Relaxed crystal structures

Pr3Re2O10 (C2/m), relaxed in r2SCAN+rVV10:
{"group": "C2/m", "cell": {"a": 7.81, "b": 7.766, "c": 7.061, "beta": 115.3}, "sites": [["Pr", "2a", 0, 0, 0], ["Pr", "4h", 0, 0.2573, 0.5], ["Re", "4i", 0.3649, 0, 0.8239], ["O", "4i", 0.0934, 0, 0.7179], ["O", "4i", 0.3257, 0, 0.526], ["O", "4i", 0.3522, 0, 0.0976], ["O", "8j", 0.1352, 0.2619, 0.2142]]}

Sr2Pr2NiCrO8 (Amm2), relaxed in r2SCAN+rVV10:
{"group": "Amm2", "cell": {"a": 5.381, "b": 5.355, "c": 12.503}, "sites": [["Sr", "2a", 0, 0, 0], ["Sr", "2b", 0.5, 0, 0.2101], ["Pr", "2a", 0, 0, 0.7174], ["Pr", "2b", 0.5, 0, 0.4933], ["Ni", "2a", 0, 0, 0.3543], ["Cr", "2b", 0.5, 0, 0.8567], ["O", "2a", 0, 0, 0.1901], ["O", "2a", 0, 0, 0.5314], ["O", "2b", 0.5, 0, 0.0144], ["O", "2b", 0.5, 0, 0.685], ["O", "8f", 0.258, 0.2442, 0.8556]]}

CaPrCrO4 (Cmc21), relaxed in r2SCAN+rVV10:
{"group": "Cmc2_1", "cell": {"a": 5.34, "b": 11.986, "c": 5.447}, "sites": [["Ca", "4a", 0, 0.1057, 0], ["Pr", "4a", 0, 0.3889, 0.025], ["Cr", "4a", 0, 0.2486, 0.5149], ["O", "4a", 0, 0.0816, 0.5592], ["O", "4a", 0, 0.4189, 0.4764], ["O", "8b", 0.2477, 0.2371, 0.2617]]}

LaPrCr2O6 (Pmc21), relaxed in r2SCAN+rVV10:
{"group": "Pmc2_1", "cell": {"a": 7.731, "b": 5.478, "c": 5.469}, "sites": [["La", "2a", 0, 0.2445, 0], ["Pr", "2b", 0.5, 0.2568, 0.0587], ["Cr", "4c", 0.2511, 0.2497, 0.5263], ["O", "2a", 0, 0.3177, 0.5347], ["O", "2b", 0.5, 0.1779, 0.5148], ["O", "4c", 0.2147, 0.031, 0.2449], ["O", "4c", 0.2896, 0.4706, 0.8057]]}

PrCrO3 (Pnma), relaxed in r2SCAN+rVV10:
{"group": "Pnma", "cell": {"a": 5.472, "b": 7.716, "c": 5.458}, "sites": [["Pr", "4c", 0.0355, 0.25, 0.4922], ["Cr", "4a", 0, 0, 0], ["O", "4c", 0.488, 0.25, 0.5733], ["O", "8d", 0.2174, 0.5394, 0.7174]]}

PrMnO4 (I41/amd), relaxed in r2SCAN+rVV10:
{"group": "I4_1/amd", "origin": 2, "cell": {"a": 7.343, "c": 6.411}, "sites": [["Pr", "4a", 0, 0.75, 0.125], ["Mn", "4b", 0, 0.25, 0.375], ["O", "16h", 0, 0.0729, 0.2074]]}

PrMnO4 (P21/c), relaxed in r2SCAN+rVV10:
{"group": "P2_1/n", "cell": {"a": 6.921, "b": 7.167, "c": 6.59, "beta": 104.47}, "sites": [["Pr", "4e", 0.2794, 0.1546, 0.1018], ["Mn", "4e", 0.2993, 0.1643, 0.613], ["O", "4e", 0.2464, 0.9966, 0.4281], ["O", "4e", 0.3905, 0.3423, 0.4959], ["O", "4e", 0.4819, 0.1107, 0.8274], ["O", "4e", 0.1174, 0.2174, 0.7296]]}
